Relaxed structures: AlGa on amorphous Al2O3

The learned potential PET-MAD made the oxide and the electrode by melting and quenching. DFT then relaxed the atoms toward forces of 0.1 eV/Å.

A periodic stack of oxide and electrode (Al92Ga34O87), relaxed in r2SCAN:
213
Lattice="10.5 0 0 0 10.5 0 0 0 27.1756" pbc="T T T"
O 7.324 8.146 0.044
Al 9.595 3.127 0.492
O 1.615 5.681 0.558
O 6.605 5.429 0.68
Al 10.485 6.143 0.679
O 3.979 1.31 1.005
O 0.861 2.984 1.224
O 8.796 1.668 1.257
O 3.744 4.268 1.261
O 9.529 4.776 1.317
O 2.249 9.335 1.27
Al 4.682 10.072 1.267
O 6.449 10.426 1.309
O 6.081 2.878 1.352
Al 9.69 0.158 1.632
Al 7.084 1.498 1.72
Al 7.023 8.751 1.718
O 5.246 8.312 1.795
O 0.014 7.502 1.884
Al 2.466 5.249 2.003
Al 4.358 2.737 2.078
O 0.626 0.779 2.407
Al 6.659 5.659 2.419
Al 1.589 8.134 2.37
O 8.688 9.382 2.4
Al 2.317 0.175 2.642
O 2.806 6.921 2.646
O 7.513 7.221 2.641
Al 1.001 2.576 3.036
Al 9.229 4.52 3.045
O 4.057 10.247 2.988
O 2.771 1.979 3.109
Al 4.45 7.408 3.086
Al 9.162 7.709 3.12
O 7.516 4.361 3.223
O 5.165 5.815 3.343
O 7.092 1.554 3.431
O 1.782 4.512 3.471
O 9.891 3.083 3.682
O 5.019 3.153 3.737
O 1.486 9.301 3.705
O 9.583 6.021 3.773
Al 6.801 3.137 4.34
O 4.574 8.263 4.606
Al 4.77 10.025 4.607
Al 4.635 4.616 4.759
O 9.75 8.159 4.82
O 9.441 0.387 4.887
Al 7.686 0.7 4.862
O 1.111 1.979 4.931
Al 2.854 2.043 4.946
Al 0.211 9.655 4.915
Al 2.101 4.953 5.222
O 6.359 10.206 5.205
Al 9.84 2.173 5.335
O 3.56 5.999 5.443
Al 9.811 6.477 5.424
O 3.539 0.504 5.511
O 7.981 2.367 5.515
O 3.24 3.622 5.556
O 6.178 4.39 5.587
O 0.678 5.542 6.061
Al 4.445 7.387 6.133
O 1.058 9.803 6.429
O 8.699 5.655 6.503
Al 6.957 5.345 6.83
O 6.028 6.902 6.808
Al 2.744 10.19 6.934
O 3.718 8.688 7.091
Al 10.124 4.908 7.592
Al 0.123 10.38 7.919
Ga 9.982 2.374 8.022
Al 6.385 7.35 8.631
Ga 4.74 1.062 8.843
Ga 2.142 1.361 8.842
Ga 7.431 2.16 8.836
Ga 8.88 8.782 8.828
Ga 6.712 10.023 8.808
Al 4.116 8.782 8.942
Al 4.348 3.508 9.18
Ga 1.615 3.893 9.176
Ga 1.199 6.513 9.216
Ga 6.815 4.751 9.328
Ga 3.914 6.069 9.298
Ga 8.97 6.31 9.601
Ga 1.653 9.151 9.718
Ga 9.875 2.135 10.764
Ga 8.015 10.406 11.193
Al 1.998 0.886 11.485
Al 6.082 8.548 11.504
Ga 5.493 4.899 11.668
Al 10.476 9.37 11.741
Ga 7.158 2.673 11.855
Al 1.379 3.765 11.884
Al 0.215 6.397 11.858
Ga 3.441 9.062 11.945
Al 5.322 0.612 11.998
Ga 3.873 2.851 11.958
Ga 3.051 6.152 11.976
Ga 7.806 6.535 12.057
Ga 9.278 4.16 12.538
Al 5.436 6.758 13.541
Al 1.424 7.961 13.768
Al 8.605 9.721 13.804
Ga 0.88 0.327 13.923
Al 3.611 0.774 14.396
Ga 3.129 3.412 14.522
Ga 5.955 9.602 14.505
Al 0.463 3.283 14.579
Al 6.568 1.736 14.662
Ga 5.748 4.196 14.693
Al 7.978 7.093 14.882
Ga 3.747 8.422 15.045
Ga 2.745 5.892 15.084
Al 0.002 6.027 15.19
Ga 9.209 1.366 15.276
Al 8.437 4.252 15.39
Al 9.937 8.686 16.039
Al 5.671 6.333 16.229
Al 1.974 10.004 16.3
Ga 3.03 2.012 16.856
Al 5.746 0.835 17.209
Al 0.053 2.015 17.484
Al 4.973 3.74 17.587
Al 4.939 8.692 17.616
Al 7.683 2.563 17.663
Al 3.429 6.068 17.72
Ga 7.447 7.668 17.764
Ga 0.738 6.424 17.854
Ga 8.342 10.426 17.943
Ga 9.541 4.428 18.068
Al 1.897 3.905 18.257
Al 7.034 5.133 18.592
Ga 0.84 10.431 18.749
Al 3.674 0.309 18.785
Al 2.426 8.281 18.802
Al 9.697 8.269 18.992
O 2.026 3.561 20.035
O 6.858 4.893 20.42
O 3.215 8.108 20.402
Al 8.534 3.985 20.587
Al 1.213 2.064 20.678
Al 4.777 8.994 20.726
O 9.096 7.898 20.773
O 6.473 9.807 20.761
O 7.86 2.313 21.023
Al 2.112 5.038 21
O 5.821 7.387 20.951
O 10.22 3.09 21.113
Al 7.366 8.3 21.112
O 1.259 6.61 21.218
Al 5.5 5.661 21.293
O 0.17 0.666 21.389
Al 6.783 0.939 21.446
O 3.794 5.249 21.46
O 9.263 5.211 21.83
Al 10.089 6.781 21.794
Al 9.299 1.649 21.931
Al 2.609 7.858 22.017
O 5.349 1.43 22.204
O 2.333 1.547 22.195
O 4.133 9.239 22.4
O 8.202 0.317 22.474
Al 1.246 0.217 22.686
O 1.549 4.432 22.652
O 1.396 8.957 22.651
Al 10.316 4.071 22.824
O 7.407 8.181 22.918
Al 3.895 1.847 22.991
O 5.934 5.54 23.083
O 9.786 2.479 23.431
Al 3.042 4.997 23.43
O 3.04 6.826 23.363
O 4.159 3.532 23.524
O 10.206 7.112 23.583
Al 6.322 7.11 23.813
Al 7.994 9.67 23.77
Al 4.781 9.727 23.97
O 7.144 2.948 24.131
Al 5.767 4.04 24.092
Al 0.556 8.617 24.222
O 0.494 10.474 24.281
O 6.44 10.259 24.388
O 3.911 0.757 24.457
O 9.577 4.661 24.468
O 5.001 8.018 24.582
Al 9.155 6.295 24.84
Al 8.918 3.013 24.924
O 9.138 8.903 24.879
Al 6.876 1.37 24.965
Al 3.411 7.098 25.15
O 2.875 5.335 25.179
O 7.343 6.533 25.158
O 8.573 1.075 25.261
O 1.976 8.351 25.477
Al 10.266 0.649 25.764
O 5.436 4.416 25.802
O 10.453 2.499 26.127
O 5.836 1.888 26.215
Al 4.156 1.336 26.29
O 3.118 2.893 26.268
O 1.55 0.642 26.539
O 9.733 6.911 26.45
O 8.198 3.501 26.561
Al 3.751 4.692 26.569
O 4.426 6.608 26.629
Al 8.917 8.523 26.575
Al 6.231 6.722 26.691
Al 2.39 9.605 26.697
O 4.122 9.946 26.668
Al 1.595 2.375 26.914
Al 6.51 3.699 27.026
O 9.818 9.943 27.158

A periodic stack of oxide and electrode (Al92Ga34O87), relaxed in r2SCAN:
213
Lattice="10.5 0 0 0 10.5 0 0 0 27.7568" pbc="T T T"
O 2.385 4.243 0.125
Al 2.65 6.062 0.129
O 6.026 3.814 0.204
O 8.851 4.565 0.201
Al 0.178 0.638 0.392
O 6.355 6.293 0.401
Al 5.532 2.144 0.553
O 3.781 1.68 0.68
O 0.869 6.265 0.944
O 1.554 10.02 0.871
Al 3.366 10.403 0.897
Al 2.426 2.77 1.013
Al 5.481 7.777 1.14
Al 0.951 8.105 1.054
Al 7.295 4.961 1.153
O 9.595 8.432 1.249
Al 9.981 5.358 1.38
O 3.866 6.747 1.462
O 4.772 9.601 1.643
O 9.956 1.268 1.877
O 8.563 6.189 2.14
O 5.982 1.638 2.162
O 7.865 9.9 2.47
O 0.046 4.241 2.592
O 6.449 7.75 2.595
Al 8.286 8.116 2.649
O 2.062 2.484 2.71
O 7.156 4.246 2.744
O 1.742 7.991 2.689
Al 6.133 10.392 2.677
Al 0.268 2.519 2.842
Al 3.067 6.728 3.084
Al 9.015 0.548 3.348
Al 6.413 2.843 3.56
O 2.476 5.127 3.602
Al 7.894 5.62 3.811
O 7.626 1.556 3.983
O 4.649 3.104 4.148
Al 0.868 8.526 4.118
O 9.987 9.629 4.142
O 10.128 1.758 4.238
Al 2.825 3.298 4.198
Al 0.654 5.098 4.201
O 5.747 9.709 4.226
O 8.266 7.438 4.32
Al 5.87 7.793 4.34
O 4.021 7.504 4.407
O 6.21 5.977 4.574
O 9.351 5.007 4.695
O 0.769 6.846 4.823
O 1.22 3.622 5.112
O 1.947 9.344 5.224
O 6.917 3.493 5.329
O 3.098 1.858 5.65
Al 7.712 1.858 5.796
Al 0.209 2.301 5.801
Al 3.263 8.304 5.808
Al 4.741 2.522 5.902
Al 6.212 4.966 6.019
Al 5.856 10.021 5.984
Al 9.857 10.001 6.019
O 8.295 0.203 6.122
Al 8.067 7.542 6.131
O 6.472 8.298 6.086
O 5.968 1.294 6.217
Al 2.489 0.298 6.381
O 0.66 0.703 6.385
Al 9.086 4.665 6.42
O 4.116 9.736 6.368
O 9.175 2.891 6.498
O 9.724 8.249 6.53
Al 0.602 7.039 6.632
O 7.718 5.8 6.652
O 4.837 4.111 6.787
O 2.319 7.37 6.991
O 10.416 5.528 7.225
Al 4.596 4.092 8.651
Al 2.641 7.693 8.835
Ga 2.307 10.326 9.048
Al 10.426 5.39 9.144
Ga 5.194 6.684 9.349
Ga 7.761 8.995 9.329
Ga 10.123 0.289 9.405
Ga 7.273 1.005 9.443
Ga 4.509 1.559 9.386
Al 1.885 2.541 9.366
Al 5.045 9.428 9.361
Ga 9.629 2.862 9.476
Ga 7.048 3.711 9.639
Ga 7.904 6.367 9.585
Ga 10.496 8.128 9.649
Al 2.496 5.2 9.812
Al 3.209 9.649 11.546
Al 3.562 6.901 11.678
Ga 5.924 0.107 11.896
Ga 3.193 1.83 11.986
Al 0.248 2.094 11.965
Al 9.842 9.881 11.96
Ga 6.554 6.593 12.099
Al 9.38 6.867 12.054
Ga 6.491 4.025 12.311
Ga 3.832 4.264 12.355
Ga 9.135 4.181 12.499
Al 1.207 5.01 12.503
Al 8.046 1.582 12.649
Al 1.284 7.877 12.819
Al 7.749 8.834 13.203
Ga 1.534 0.181 13.325
Al 5.052 8.472 13.309
Al 5.511 1.906 13.821
Al 3.36 6.224 14.362
Al 9.017 6.911 14.953
Ga 9.866 3.936 15.117
Al 5.095 4.311 15.221
Ga 3.212 1.142 15.37
Ga 8.206 1.744 15.419
Ga 2.29 3.695 15.405
Al 0.364 1.284 15.501
Ga 0.956 8.685 15.527
Al 1.003 5.959 15.593
Ga 8.95 9.569 15.618
Al 6.169 9.815 15.631
Al 5.798 7.009 15.683
Ga 3.593 8.781 15.663
Ga 7.569 4.809 16
Al 5.654 1.923 16.524
Ga 8.544 7.173 17.606
Al 4.174 4.263 17.914
Al 1.633 7.295 17.98
Ga 0.949 1.655 18.054
Ga 1.6 4.429 18.051
Ga 4.331 6.844 18.083
Al 7.948 1.982 18.242
Ga 8.436 9.82 18.318
Ga 3.494 1.496 18.432
Ga 0.572 9.662 18.416
Ga 5.656 10.464 18.505
Al 7.483 4.902 18.721
Al 6.512 7.932 18.938
Al 3.357 9.226 18.856
Ga 10.218 5.997 19.067
Al 9.938 3.393 19.184
Al 5.667 2.767 19.445
Al 7.13 0.678 20.623
O 3.366 8.937 20.69
O 6.481 7.77 20.775
O 10.463 2.869 20.916
Al 6.08 5.162 20.997
O 5.619 3.377 21.185
O 1.958 5.321 21.238
Al 4.765 7.963 21.347
O 0.496 10.164 21.327
O 8.69 0.262 21.382
Al 0.525 6.549 21.4
Al 10.164 1.227 21.456
O 4.589 6.128 21.501
O 9.477 7.583 21.686
Al 2.002 9.403 21.715
Al 0.959 3.987 21.843
Al 7.732 7.333 21.967
Al 9.428 9.308 22.204
O 6.447 0.9 22.308
Al 3.403 4.958 22.271
O 1.595 7.771 22.305
O 7.116 5.756 22.523
O 2.344 3.311 22.636
O 5.013 9.078 22.7
Al 5.621 2.479 22.791
O 0.016 5.193 22.778
O 7.768 8.79 22.962
O 2.327 10.396 23.171
O 10.094 1.611 23.269
O 4.653 4.021 23.366
Al 6.606 9.993 23.507
O 7.234 3.113 23.564
O 4.363 1.404 23.682
O 3.057 5.877 23.832
O 10.205 9.553 23.775
Al 4.01 10.018 23.839
Al 2.169 7.346 23.907
Al 8.511 1.961 24.003
Al 3.037 2.496 24.022
Al 7.146 4.832 24.04
Al 0.865 0.413 24.205
Al 10.371 5.497 24.474
O 7.779 0.493 24.669
O 3.113 8.566 24.737
O 0.625 7.068 24.78
Al 4.14 4.964 24.907
O 8.67 5.152 24.949
O 5.496 9.864 24.94
O 1.652 1.813 24.976
Al 10.251 8.585 25.229
O 5.945 5.107 25.319
O 3.249 3.542 25.462
O 8.729 2.507 25.803
O 0.392 4.332 25.775
O 0.955 9.829 25.831
O 9.001 8.091 26.243
Al 1.696 3.173 26.264
Al 9.198 4.102 26.306
Al 2.471 9.038 26.294
Al 7.939 1.035 26.355
O 3.933 5.862 26.576
Al 5.568 9.944 26.657
Al 5.52 5.279 27.023
O 3.82 9.919 26.999
O 6.309 1.057 27.099
O 9.09 0.135 27.349
O 2.078 7.761 27.386
O 6.613 8.865 27.643
Al 8.473 8.918 27.633
O 1.121 2.095 27.667

A periodic stack of oxide and electrode (Al92Ga34O87), relaxed in r2SCAN:
213
Lattice="10.5 0 0 0 10.5 0 0 0 27.9167" pbc="T T T"
O 0.224 7.477 0.101
O 5.098 2.485 0.188
O 7.295 4.192 0.327
O 4.485 5.392 0.31
Al 6.344 8.674 0.4
O 6.33 10.374 0.411
O 0.855 1.724 0.635
Al 1.186 3.475 0.604
Al 5.63 4.109 0.69
O 8.006 8.157 0.829
Al 2.907 5.36 1.099
Al 6.135 1.347 1.199
O 4.91 8.022 1.159
O 0.881 9.698 1.234
Al 8.475 3.575 1.405
O 10.233 4.065 1.448
O 2.676 3.684 1.657
O 7.847 1.89 1.798
O 2.032 6.63 1.925
Al 0.765 7.976 1.851
Al 1.172 0.709 2.092
O 5.404 4.043 2.471
O 9.758 7.063 2.466
O 5.137 1.449 2.67
Al 8.148 7.802 2.662
O 2.727 1.076 2.759
Al 3.769 2.779 2.767
O 8.352 4.63 2.837
Al 10.006 5.33 2.812
O 6.625 6.806 2.772
Al 5.008 7.595 2.841
Al 8.536 0.806 3.038
O 8.046 9.584 3.118
O 10.316 0.943 3.193
Al 6.669 5.069 3.23
Al 4.125 0.267 3.516
O 4.025 6.305 3.556
Al 2.221 6.599 3.743
O 1.355 8.241 3.689
O 4.691 9.111 3.777
O 0.786 5.455 4.02
O 3.141 3.247 4.392
O 8.168 7.583 4.72
O 8.372 1.19 4.773
O 6.911 4.994 4.915
Al 8.107 9.313 4.925
Al 10.297 0.909 5.035
O 4.161 0.801 5.167
Al 0.801 8.925 5.234
O 1.487 0.054 5.45
O 9.735 9.72 5.369
Al 4.262 6.039 5.483
O 2.535 6.405 5.509
O 0.176 2.536 5.569
Al 5.148 9.039 5.611
Al 4.302 2.66 5.702
Al 1.822 3.202 5.706
O 5.385 7.332 5.711
O 6.687 9.953 5.735
Al 7.891 6.215 5.795
O 6.017 2.458 5.853
Al 0.775 5.991 5.889
O 9.499 5.467 6.006
Al 7.225 1.238 6.199
O 4.667 4.459 6.195
Al 6.5 4.108 6.417
Al 2.909 0.416 6.473
O 0.597 7.712 6.498
O 2.881 2.215 6.717
Al 9.87 3.827 6.704
O 1.141 4.47 6.7
O 8.19 3.078 6.837
O 3.887 9.408 6.815
O 7.08 5.601 7.253
Al 0.523 8.236 8.252
Al 8.51 2.352 8.53
Al 4.092 9.155 8.618
Ga 6.643 0.619 8.834
Ga 7.072 5.774 9.141
Ga 1.717 10.492 9.094
Al 0.588 2.33 9.337
Ga 9.206 10.361 9.444
Ga 4.144 1.211 9.47
Ga 4.271 3.92 9.457
Ga 1.823 4.557 9.644
Ga 9.12 7.313 9.625
Ga 2.316 7.097 9.653
Al 9.497 4.582 9.809
Ga 4.855 6.889 9.765
Al 6.79 8.707 9.758
Al 6.713 3.316 10.178
Al 0.525 8.93 11.144
Al 2.53 0.86 11.675
Al 9.828 2.319 11.818
Ga 5.237 0.685 11.949
Al 5.282 8.54 12.058
Ga 2.351 3.412 12.208
Ga 1.709 5.9 12.228
Ga 9.601 6.547 12.264
Ga 9.118 10.292 12.304
Al 8.02 4.375 12.447
Ga 5.14 3.485 12.457
Ga 2.703 8.29 12.491
Ga 5.776 6.035 12.575
Al 7.365 1.756 12.886
Al 7.736 8.219 13.077
Ga 0.033 4.082 13.522
Al 1.07 10.261 13.553
Ga 3.477 6.347 14.313
Al 5.716 10.026 14.398
Al 2.511 2.362 14.634
Ga 6.58 3.641 14.854
Al 9.551 7.061 15.051
Al 1.578 7.975 15.513
Ga 3.206 10.302 15.451
Ga 9.987 9.995 15.604
Al 7.681 1.248 15.686
Al 1.27 5.073 15.657
Al 8.928 4.368 15.836
Ga 6.821 6.159 15.768
Al 4.918 1.781 15.868
Al 0.111 2.191 15.866
Ga 4.034 4.323 15.886
Al 7.466 8.806 15.924
Al 4.545 8.033 16.054
Al 10.216 8.355 17.84
Al 0.097 4.877 18.086
Ga 2.183 7.586 18.236
Ga 3.506 10.212 18.181
Al 8.538 0.131 18.345
Ga 6.778 2.273 18.252
Ga 5.018 5.101 18.306
Al 4.098 2.507 18.448
Ga 1.448 2.562 18.386
Ga 7.611 4.87 18.446
Ga 7.396 8.072 18.531
Ga 0.821 0.115 18.551
Al 4.743 7.709 18.967
Al 9.356 2.621 19.085
Al 2.567 4.963 19.126
Al 5.949 10.384 19.098
Ga 9.376 6.604 19.482
O 4.317 7.819 20.826
O 9.184 3.009 20.892
Al 7.737 4.078 20.913
O 2.551 5.123 21.042
O 5.792 10.479 20.962
Al 3.074 6.75 21.52
O 6.488 2.89 21.634
O 1.513 7.608 21.6
O 1.193 2.439 21.685
Al 4.595 9.373 21.654
O 2.979 10.218 21.659
O 0.198 0.047 21.878
Al 6.74 1.142 21.912
Al 9.119 6.761 21.941
Al 1.447 9.309 21.897
O 3.595 2.656 21.996
Al 9.992 1.913 22.065
Al 2.187 3.819 22.132
O 8.421 0.874 22.199
Al 2.476 1.304 22.235
O 7.937 5.396 22.175
O 8.587 8.34 22.406
Al 5.035 3.455 22.506
O 5.189 5.164 22.488
Al 9.206 9.879 22.696
O 10.232 6.396 23.345
O 3.115 6.841 23.326
O 5.012 8.965 23.294
Al 6.665 5.338 23.403
O 6.029 0.999 23.509
Al 1.35 7.228 23.602
O 1.339 8.99 23.663
O 10.125 2.604 23.766
O 2.013 1.093 23.935
O 2.115 4.01 23.931
O 4.84 3.333 24.325
O 7.258 3.84 24.275
O 6.331 6.834 24.3
Al 4.508 7.416 24.284
O 9.623 10.204 24.393
Al 5.442 10.132 24.666
Al 0.896 10.35 24.741
Al 6.239 2.268 24.807
Al 1.295 2.53 24.801
Al 8.843 3.219 24.842
Al 3.538 4.278 25.067
Al 9.907 6.099 25.085
O 7.095 9.545 25.294
O 1.065 6.675 25.368
O 7.915 1.808 25.541
Al 7.178 7.782 25.485
O 4.285 8.854 25.542
O 4.147 5.929 25.567
Al 8.5 0.138 25.678
O 5.171 1.093 25.747
O 9.661 4.505 25.659
O 0.528 1.368 25.945
O 8.834 7.35 25.943
O 2.874 2.968 26.161
O 1.366 9.509 26.256
Al 3.037 9.263 26.744
Al 3.973 1.699 26.876
O 6.163 7.542 26.912
Al 1.449 6.688 27.049
Al 4.565 6.803 27.144
O 9.391 10.028 27.124
Al 0.654 0.266 27.395
O 2.95 7.565 27.366
O 3.15 0.317 27.516
Al 9.264 8.269 27.495
O 1.702 5.041 27.705

A periodic stack of oxide and electrode (Al92Ga34O87), relaxed in r2SCAN:
213
Lattice="10.5 0 0 0 10.5 0 0 0 28.6713" pbc="T T T"
O 8.22 10.186 0.028
Al 3.964 1.862 0.13
O 4.836 3.399 0.091
Al 9.558 5.859 0.3
O 5.953 8.11 0.258
Al 2.318 6.232 0.429
O 5.339 0.562 0.463
Al 6.447 3.805 0.645
O 8.944 4.173 0.588
Al 4.736 9.408 0.591
Al 10.085 10.234 0.614
O 8.46 7.02 0.823
Al 7.033 0.63 0.907
O 10.078 1.454 0.912
O 7.378 2.333 0.902
O 0.669 5.671 0.894
O 1.432 10.246 0.87
O 2.491 7.804 1.315
Al 1.46 1.507 1.419
Al 6.873 7.011 1.399
O 6.054 5.384 1.518
Al 9.138 2.733 1.691
O 3.293 1.883 1.935
O 2.82 5.165 1.96
O 9.792 9.283 2.062
O 4.302 9.513 2.312
O 0.617 3.106 2.379
Al 1.124 4.821 2.419
Al 4.482 5.343 2.456
O 7.081 10.311 2.536
Al 3.224 8.196 2.849
O 7.16 7.704 3.046
Al 8.322 9.088 3.042
O 1.077 0.731 3.214
O 8.399 2.632 3.245
O 4.495 6.96 3.17
Al 3.943 2.524 3.436
Al 0.482 9.593 3.374
Al 5.488 10.251 3.472
O 4.848 4.076 3.613
O 5.394 1.491 3.808
O 0.329 5.345 3.823
Al 0.912 2.285 3.995
O 1.882 8.596 3.994
Al 7.167 2.013 4.294
Al 5.835 7.505 4.277
O 2.486 3.057 4.39
O 9.514 9.169 4.386
O 5.361 9.08 4.709
O 7.802 0.727 5.247
O 6.136 6.063 5.23
Al 5.452 4.408 5.342
O 0.052 1.944 5.442
O 2.6 6.214 5.375
O 6.807 3.284 5.489
Al 10.449 5.518 5.482
Al 1.819 7.712 5.622
Al 2.621 4.49 5.674
O 0.119 7.249 5.937
O 8.823 5.135 6.03
Al 9.368 8.522 6.028
Al 9.2 1.011 6.158
O 4.128 4.067 6.331
O 0.971 4.292 6.375
O 7.847 7.862 6.362
Al 7.442 6.233 6.46
Al 7.94 3.748 6.77
O 9.897 9.999 6.867
O 2.02 8.811 7.044
Al 0.412 2.76 7.102
O 9.059 2.503 7.274
O 6.878 4.941 7.552
O 1.169 1.328 7.739
Al 0.947 10.115 7.789
Al 2.555 8.045 8.68
Ga 6.076 5.421 9.32
Ga 3.413 5.624 9.289
Ga 5.108 7.822 9.319
Ga 1.413 3.907 9.691
Ga 0.282 1.532 9.906
Ga 0.623 6.443 9.943
Ga 8.742 8.88 9.962
Ga 8.354 6.282 10.171
Ga 0.86 9.334 10.264
Al 3.781 9.877 10.419
Ga 6.42 9.911 10.4
Al 8.208 1.39 10.473
Ga 6.71 3.473 10.814
Ga 9.52 4.014 11.019
Al 2.585 1.639 11.065
Al 3.899 4.045 11.414
Ga 3.796 7.083 11.73
Ga 7.644 7.949 12.276
Al 1.321 4.051 12.498
Ga 10.078 9.108 12.567
Al 1.243 6.883 12.711
Al 7.884 5.254 12.832
Al 2.415 9.374 12.761
Al 5.334 9.081 12.927
Ga 8.734 0.886 13.036
Al 0.871 1.164 13.191
Ga 5.835 3.747 13.333
Al 3.647 2.106 13.475
Ga 6.16 1.065 13.623
Al 9.572 3.309 13.793
Al 3.466 4.968 13.98
Ga 4.29 7.464 14.763
Al 7.003 7.47 14.83
Ga 9.782 7.836 14.881
Ga 2.646 0.25 15.123
Ga 8.792 5.422 15.361
Al 1.024 4.444 15.467
Al 1.779 7.067 15.487
Al 8.29 0.801 15.574
Al 0.473 1.711 16.011
Ga 5.983 5.075 15.973
Al 5.696 10.049 15.979
Ga 3.272 2.971 16.09
Al 5.982 2.375 16.309
Al 8.574 3.192 16.671
Al 0.534 9.5 16.659
Al 8.077 8.981 16.806
Al 3.297 8.932 17.043
Al 5.759 7.566 17.396
Al 9.854 5.511 17.732
Al 1.335 3.477 18.135
Ga 1.604 6.721 18.21
Ga 4.861 0.986 18.316
Ga 0.425 0.884 18.678
Ga 9.693 8.289 18.743
Ga 5.802 5.115 18.763
Ga 3.767 3.5 18.889
Ga 6.746 2.602 19.097
Ga 9.349 3.175 19.184
Ga 3.867 6.822 19.353
Al 7.09 8.977 19.433
Al 7.92 6.342 19.586
Al 4.302 9.333 19.648
Al 1.604 9.128 19.702
Al 2.731 1.199 19.934
Al 8.688 0.642 20.073
Ga 5.99 0.556 20.916
O 9.002 6.016 21.012
Al 10.203 4.61 21.201
Al 10.152 7.385 21.232
O 0.864 8.749 21.362
O 0.888 5.956 21.511
O 2.815 1.481 21.718
O 3.609 4.578 21.72
O 9.371 0.778 21.823
O 0.79 3.2 21.877
O 6.631 6.154 22.175
Al 2.626 3.161 22.39
Al 5.059 5.33 22.447
O 8.867 8.28 22.447
Al 9.851 2.369 22.464
O 8.888 3.891 22.465
Al 2.404 5.886 22.537
Al 3.971 0.676 22.899
Al 1.567 8.91 22.946
O 3.221 9.437 22.906
Al 9.258 9.931 22.989
Al 7.63 4.925 23.093
O 4.054 6.65 23.089
Al 7.354 7.527 23.088
O 6.055 4.137 23.499
O 1.617 7.249 23.548
O 2.152 4.433 23.643
O 3.891 2.418 23.692
Al 4.275 8.276 23.849
O 6.082 8.547 23.783
O 0.333 9.798 23.867
O 7.986 10.448 24.082
O 9.853 2.131 24.213
O 8.025 6.281 24.275
O 4.612 0.097 24.532
Al 5.387 2.856 24.612
Al 6.33 10.216 24.726
O 10.343 5.205 25.023
Al 1.07 6.493 25.032
O 6.704 1.751 25.134
Al 8.502 1.402 25.239
Al 2.837 4.123 25.221
Al 10.435 3.455 25.297
O 3.615 8.342 25.517
O 10.43 7.775 25.574
O 2.523 5.784 25.712
Al 0.323 9.605 25.691
O 4.498 3.882 25.84
Al 9.044 6.598 25.752
O 1.586 2.974 25.856
O 9.321 0.031 26.155
O 1.776 10.456 26.207
Al 4.005 10.035 26.28
O 9.064 2.903 26.362
O 5.903 9.559 26.412
O 5.287 6.553 26.615
O 7.963 7.881 26.632
Al 3.44 6.942 26.715
Al 2.157 1.567 26.832
O 3.895 1.245 26.976
Al 6.239 7.938 27.072
O 9.239 5.61 27.233
Al 5.002 4.774 27.343
Al 8.775 9.29 27.314
Al 8.465 4.049 27.508
O 6.772 4.409 27.646
O 1.907 7.329 27.634
O 10.455 9.11 27.902
O 3.584 9.276 27.969
O 3.652 5.653 28.109
O 2.112 2.107 28.493
Al 1.861 8.866 28.518
